Relaxed surfaces of Sc2Si2O7 (P43212)

Miller indices refer to the conventional cell with roughly a = 6.3 Å, c = 11.6 Å. A slab's termination, or an adsorbate's site, needn't be the most stable one. Unless it was free, the lattice is the bulk crystal's, which may come from another functional.

A (101) slab (56 O, 16 Sc and 16 Si atoms), relaxed in r2SCAN+rVV10:
88
Lattice="6.3504 0 0 0 13.2211 0 0 0 26.49" pbc="T T F"
O 4.023 12.75 7.474
O 1.226 12.026 7.762
O 2.648 5.654 8.33
Si 2.682 12.445 8.35
O 2.042 8.652 8.49
Sc 5.726 12.287 8.471
O 3.511 2.641 8.703
O 5.791 9.06 8.66
Sc 3.824 9.247 8.85
Sc 5.357 2.797 9.043
O 1.016 3.052 9.069
O 5.255 4.832 9.11
O 2.239 0.488 9.318
O 3.378 11.245 9.305
Si 3.793 5.51 9.442
Si 2.268 2.097 9.538
Sc 1.083 5.205 9.487
Si 0.768 8.597 9.454
O 5.659 0.813 9.621
O 4.225 6.996 10.024
O 0.74 7.121 10.217
O 5.848 11.567 10.349
O 2.883 4.793 10.614
O 3.889 9.262 10.829
O 0.985 9.517 10.835
Si 5.462 0.946 11.229
O 2.297 2.173 11.187
O 5.281 2.63 11.234
Si 4.084 7.787 11.441
Si 0.592 10.984 11.395
Sc 3.911 11.183 11.403
O 0.455 4.9 11.596
O 1.954 11.81 11.714
O 4.189 0.102 11.8
O 0.224 0.522 12.301
Si 5.767 3.84 12.319
Sc 2.389 3.871 12.396
Sc 0.875 6.986 12.357
O 2.935 7.142 12.354
Sc 2.271 0.541 12.519
O 5.332 7.818 12.483
O 5.978 10.974 12.731
O 4.391 4.488 12.856
O 3.634 10.104 13.19
O 0.458 3.12 13.3
O 1.216 8.735 13.633
O 2.803 2.249 13.759
O 2.157 5.406 14.007
Sc 5.446 12.683 13.971
O 6.11 6.081 14.136
Sc 4.05 6.238 14.133
Sc 5.564 9.353 14.094
Si 2.592 9.384 14.171
O 3.399 12.701 14.189
O 1.014 13.122 14.69
O 5.129 1.414 14.776
O 3.63 8.323 14.894
Si 0.909 5.437 15.049
Sc 0.736 2.041 15.086
Si 3.767 2.24 15.095
O 2.105 10.594 15.256
O 5.473 11.051 15.303
Si 2.287 12.277 15.26
O 4.16 3.707 15.655
O 0.714 3.961 15.661
O 6.059 8.431 15.876
O 2.673 1.656 16.141
O 3.916 6.102 16.273
O 1.05 6.228 16.466
O 2.484 12.411 16.869
Si 3.943 4.627 17.036
Si 0.618 7.714 17.048
Sc 4.258 8.019 17.003
Si 5.443 11.127 16.952
O 0.203 1.979 17.185
O 5.414 12.736 17.172
O 2.08 8.392 17.38
O 4.191 10.172 17.421
Sc 2.182 10.427 17.447
Sc 0.649 3.977 17.64
O 2.616 4.164 17.83
O 0.336 10.583 17.787
Sc 2.551 0.937 18.019
O 5.217 4.572 18
Si 5.857 0.779 18.14
O 5.823 7.57 18.16
O 4.401 1.197 18.728
O 0.848 0.473 19.016

A (001) slab (56 O, 16 Sc and 16 Si atoms), relaxed in r2SCAN+rVV10 with the first 38 atoms held:
88
Lattice="6.3504 0 0 0 12.7007 0 0 0 26.4961" pbc="T T F"
O 2.144 0.365 11.179
O 2.144 6.715 11.179
Sc 0.915 2.364 11.688
Si 0.956 5.71 11.729
Sc 0.915 8.715 11.688
Si 0.956 12.061 11.729
O 6.116 0.455 11.758
O 2.941 2.72 11.839
O 6.116 6.806 11.758
O 2.941 9.07 11.839
Sc 4.09 0.811 11.91
Si 4.131 3.815 11.868
Sc 4.09 7.161 11.91
Si 4.131 10.165 11.868
O 5.319 2.811 12.418
O 5.319 9.161 12.418
O 4.065 5.19 12.724
O 4.065 11.54 12.724
O 1.184 5.167 13.248
O 1.184 11.517 13.248
O 1.16 2.286 13.772
O 1.16 8.636 13.772
O 3.54 1.031 14.078
O 3.54 7.381 14.078
Si 2.535 2.219 14.628
Sc 5.539 2.26 14.587
Si 2.535 8.57 14.628
Sc 5.539 8.611 14.587
O 5.895 0.234 14.738
O 3.63 3.41 14.657
O 5.895 6.585 14.738
O 3.63 9.76 14.657
Si 0.64 5.395 14.767
Sc 3.986 5.435 14.809
Si 0.64 11.745 14.767
Sc 3.986 11.786 14.809
O 5.986 4.206 15.317
O 5.986 10.557 15.317
O 4.633 7.491 7.647
O 5.34 3.846 8.008
O 5.211 10.385 7.97
O 2.83 5.133 8.339
O 2.859 11.761 8.346
O 2.832 2.689 8.498
O 2.646 9.298 8.636
Si 3.896 3.943 8.716
O 0.511 6.269 8.662
Sc 2.912 7.17 8.656
Si 3.806 10.476 8.738
Sc 0.813 4.302 8.759
Sc 0.69 10.368 8.78
O 0.401 12.495 8.841
Si 5.66 7.351 8.885
Sc 2.393 0.828 9.039
Si 5.902 0.849 9.62
O 0.173 8.584 9.574
O 0.504 2.119 9.671
O 4.358 0.943 9.847
O 4.428 7.059 9.962
O 4.316 4.165 10.303
O 4.273 10.698 10.334
O 0.848 4.356 10.84
O 0.832 10.738 10.846
O 1.972 5.534 15.651
O 1.991 11.827 15.65
O 2.062 2.07 16.167
O 2.07 8.402 16.17
O 5.429 1.871 16.551
O 5.426 8.361 16.653
O 4.145 6.001 16.793
Si 5.499 6.798 16.906
O 4.207 12.246 16.992
Sc 5.528 10.342 17.424
Si 5.331 0.609 17.602
Sc 2.222 5.567 17.709
O 0.222 6.064 17.749
Sc 2.21 11.895 17.736
O 0.162 12.19 17.706
Si 2.257 2.511 17.751
Si 2.315 8.834 17.76
O 3.449 3.66 17.916
O 3.528 9.954 17.933
Sc 5.442 3.269 17.984
O 1.048 9.839 18.105
O 1.066 3.565 18.159
O 2.349 1.071 18.462
O 2.508 7.421 18.502
O 5.221 1.526 18.915

A (201) slab (112 O, 32 Sc and 32 Si atoms), relaxed in r2SCAN+rVV10:
176
Lattice="6.3504 0 0 0 24.046 0 0 0 28.6555" pbc="T T F"
O 1.986 7.952 7.537
O 5.685 13.408 7.627
O 5.681 7.665 7.705
Sc 3.768 7.32 7.978
O 3.099 5.209 8.207
Si 0.71 7.854 8.503
O 0.45 17.243 8.518
O 5.505 10.832 8.75
O 4.23 22.611 8.844
Si 5.315 13.862 9.032
O 5.495 4.112 9.221
O 4.769 15.426 9.191
O 3.725 1.955 9.271
O 1.407 21.994 9.304
O 1.231 2.405 9.454
Sc 1.267 4.614 9.464
Si 4.077 4.874 9.458
Si 5.534 16.83 9.465
Sc 5.584 2.074 9.592
O 0.937 6.587 9.597
O 3.695 8.696 9.591
O 4.206 17.816 9.621
O 0.733 9.029 9.688
Sc 1.986 17.112 9.747
Si 2.873 22.537 9.747
Si 0.373 10.636 9.771
Sc 3.89 10.806 9.842
O 1.804 11.46 9.829
O 4.523 6.395 9.891
O 4.091 13.022 9.976
Sc 5.902 22.332 9.953
Si 2.468 1.596 10.195
O 0.145 13.751 10.249
O 2.464 24.022 10.347
O 5.87 0.315 10.619
O 3.014 4.339 10.56
Sc 2.099 13.397 10.663
Si 3.985 7.67 10.788
O 0.146 16.689 10.819
O 2.084 18.789 10.865
Sc 4.031 19.447 10.88
O 3.532 21.549 10.941
O 5.986 19.592 10.981
O 5.91 10.996 11.192
O 2.576 15.668 11.258
O 0.614 4.769 11.522
O 5.468 2.469 11.744
Sc 0.781 7.096 11.685
O 2.421 2.055 11.78
O 2.827 7.117 11.752
O 5.187 7.932 11.848
O 3.538 10.109 11.811
Sc 5.28 13.014 11.904
Si 0.868 19.131 11.904
O 5.985 22.193 11.975
Si 5.629 0.822 12.153
O 3.225 12.96 12.382
O 4.984 15.032 12.44
Si 5.906 3.933 12.494
Sc 2.509 4.015 12.6
O 1.078 8.95 12.554
O 0.874 13.53 12.643
Sc 0.607 15.819 12.601
Si 3.624 15.898 12.551
O 4.517 4.706 12.776
O 4.189 17.452 12.752
O 4.335 0.144 12.864
Si 2.439 9.74 12.941
Sc 5.501 9.804 12.898
O 3.957 19.91 12.854
O 1.234 20.366 12.923
O 0.853 17.896 12.988
Sc 4.022 21.948 12.983
Si 0.752 21.898 13.107
O 2.119 22.766 13.161
O 0.38 0.691 13.308
Sc 2.443 0.785 13.465
Si 2.042 12.719 13.469
Sc 4.127 6.752 13.612
O 1.821 11.11 13.574
O 0.576 3.516 13.661
O 6.231 6.533 13.661
O 5.316 11.706 13.652
O 2.585 15.599 13.752
O 2.307 5.814 13.895
Si 4.168 18.678 13.875
O 3.385 8.865 13.961
O 2.992 2.732 14.225
O 6.167 22.155 14.43
O 0.209 16.022 14.694
Si 0.993 6.21 14.78
O 5.482 19.074 14.761
O 5.76 9.288 14.903
O 2.141 13.182 15.004
Sc 0.952 18.136 15.043
O 3.056 18.354 14.995
O 3.751 21.372 14.995
O 4.996 13.778 15.081
Sc 5.618 0.057 15.191
Si 5.217 12.168 15.186
O 3.555 0.151 15.348
O 5.295 2.121 15.494
Si 3.928 2.99 15.548
Sc 0.847 2.939 15.673
O 4.409 4.521 15.732
O 4.028 6.992 15.668
Si 5.614 15.148 15.714
O 1.159 0.698 15.792
O 0.782 4.977 15.801
Sc 2.326 15.083 15.758
O 1.014 7.435 15.903
O 1.341 20.181 15.88
O 4.049 11.357 16.013
Si 0.449 8.99 16.104
Sc 3.782 9.069 16.054
O 4.253 15.937 16.102
Sc 5.684 20.872 16.055
O 1.809 9.856 16.216
Si 2.731 20.954 16.162
O 0.05 11.927 16.273
Si 2.454 0.02 16.503
O 2.81 2.694 16.681
Si 4.043 5.756 16.752
Sc 2.105 11.873 16.752
O 0.363 14.778 16.844
O 2.011 16.956 16.808
O 6.002 17.77 16.904
O 2.293 22.418 16.911
O 5.596 22.833 16.875
Sc 3.956 17.792 16.97
O 3.789 20.118 17.134
O 5.751 9.219 17.397
O 2.734 13.892 17.464
O 0.357 3.338 17.715
O 2.811 5.296 17.674
Sc 0.856 5.44 17.775
O 5.259 6.098 17.791
O 3.322 8.198 17.836
Si 0.81 17.218 17.867
O 2.695 0.527 18.036
Sc 5.274 11.49 17.993
O 6.189 20.549 18.095
O 5.639 0.865 18.308
O 3.321 11.137 18.407
Si 5.643 23.292 18.46
Sc 2.727 2.555 18.702
O 0.915 11.865 18.68
O 4.979 13.427 18.826
Sc 0.715 14.081 18.813
O 1.348 18.492 18.764
Si 6.049 2.35 18.909
Sc 5.162 7.775 18.909
Si 3.548 14.251 18.885
O 1.031 7.071 19.035
O 3.908 15.859 18.968
O 0.519 16.191 19.064
O 4.113 18.3 19.059
Sc 2.409 22.814 19.063
Si 2.359 8.057 19.19
Si 0.902 20.013 19.198
Sc 4.442 20.274 19.192
O 4.406 22.483 19.201
O 4.582 2.893 19.352
O 2.32 20.776 19.435
O 0.55 22.932 19.385
O 1.594 9.461 19.465
Si 2.14 11.026 19.624
O 1.055 2.276 19.812
O 2.33 14.055 19.905
O 3.626 7.644 20.138
Si 3.885 17.034 20.152
O 6.274 19.678 20.449
Sc 0.593 17.568 20.678
O 2.51 11.48 21.028
O 2.506 17.223 20.951
O 5.161 16.935 21.119

A (102) slab (84 O, 24 Sc and 24 Si atoms), relaxed in r2SCAN+rVV10 with the first 46 atoms held:
132
Lattice="6.3504 0 0 0 17.1982 0 0 0 27.5809" pbc="T T F"
O 3.54 4.45 11.567
O 0.365 14.707 11.732
O 4.065 1.919 12.045
Sc 5.435 8.93 12.091
Si 5.71 13.458 12.127
Sc 2.364 13.456 12.185
Si 4.131 0.326 12.34
O 1.184 2.255 12.448
O 1.992 6.555 12.448
O 3.41 8.77 12.443
O 5.895 4.307 12.592
O 5.461 6.925 12.819
O 4.336 13.986 12.803
O 1.031 9.093 12.932
O 0.455 12.56 12.908
O 2.811 11.527 12.958
O 2.941 16.696 13.057
Si 2.219 7.98 13.203
Sc 0.915 16.331 13.185
Si 0.64 3.448 13.416
Sc 3.986 3.506 13.419
O 5.319 17.154 13.423
O 5.19 10.394 13.578
O 2.015 4.073 14.003
Sc 0.811 10.962 14.162
Si 3.815 11.02 14.165
O 2.144 14.512 14.158
Si 5.395 6.487 14.378
Sc 4.09 15.334 14.396
O 6.116 14.969 14.524
O 5.986 2.941 14.623
O 4.206 5.374 14.649
O 3.63 1.907 14.673
O 1.16 0.481 14.777
O 2.286 7.542 14.762
O 2.72 10.16 14.989
O 0.234 5.698 15.138
O 5.167 7.913 15.133
O 4.359 12.212 15.133
Si 0.956 14.141 15.241
Sc 5.539 1.011 15.396
Si 2.535 1.009 15.454
Sc 2.26 5.537 15.49
O 0.89 12.549 15.536
O 3.54 16.959 15.849
O 0.365 10.017 16.014
O 0.654 2.596 7.708
O 4.106 6.584 7.702
O 0.913 6.424 8.136
O 5.866 8.745 8.054
O 3.384 13.49 8.1
Sc 2.366 1.119 8.164
O 4.382 1.761 8.29
O 0.432 0.207 8.434
Sc 5.273 13.359 8.443
Si 5.98 1.601 8.491
O 1.993 11.183 8.474
O 5.466 11.46 8.527
O 2.883 4.201 8.648
Sc 0.87 4.579 8.567
Si 3.903 5.445 8.745
O 0.922 13.83 8.67
O 2.829 16.516 8.72
Si 0.597 7.862 8.85
Si 2.166 12.742 8.828
Sc 4.158 8.288 8.85
O 5.217 4.62 9.341
O 2.017 8.55 9.269
O 5.178 15.211 9.341
Sc 0.866 15.618 9.779
Si 3.796 15.848 9.867
O 2.246 1.908 10.009
O 6.068 2.132 10.121
O 3.504 6.39 10.142
Si 5.391 11.085 10.059
Sc 4.042 2.876 10.221
O 5.971 7.547 10.23
O 4.21 9.968 10.293
Sc 2.156 10.395 10.324
O 2.312 12.466 10.469
O 1.153 5.058 10.556
O 5.229 12.622 10.748
O 2.71 14.99 10.684
O 4.377 17.028 10.827
O 0.212 10.34 10.865
Si 1.005 1.56 11.018
Si 2.486 5.651 11.228
Sc 5.633 5.736 11.208
O 0.89 17.189 11.239
O 4.065 14.477 16.342
Sc 2.458 8.731 16.373
Si 5.661 8.817 16.352
Si 4.18 12.907 16.562
O 3.387 4.127 16.716
O 2.054 1.846 16.833
O 1.201 14.638 16.754
O 5.885 16.676 16.897
O 4.328 9.41 17.025
O 5.487 2.001 17.112
Sc 5.331 4.072 17.257
O 1.035 4.499 17.288
O 2.795 6.92 17.351
O 0.329 8.077 17.439
Sc 0.867 11.592 17.36
Si 2.216 3.383 17.521
O 2.893 12.336 17.46
O 5.421 12.56 17.572
Si 0.621 15.818 17.714
Sc 4.041 16.047 17.802
O 2.042 9.847 18.24
O 2.003 16.454 18.24
O 5.192 5.917 18.312
Sc 0.983 6.18 18.731
Si 3.772 6.605 18.731
Si 5.341 1.725 18.753
Si 0.727 9.023 18.836
O 4.097 0.637 18.911
O 6.058 10.266 18.933
O 6.004 15.149 18.861
Sc 4.045 9.888 19.013
Sc 2.098 1.108 19.138
O 2.291 3.007 19.054
O 5.168 3.284 19.107
Si 2.804 12.866 19.09
O 3.607 14.261 19.147
O 1.207 12.707 19.291
O 4.088 8.043 19.445
Sc 5.541 13.349 19.417
O 0.209 0.977 19.481
O 2.691 5.722 19.527
O 0.931 7.883 19.879
O 3.83 11.871 19.873
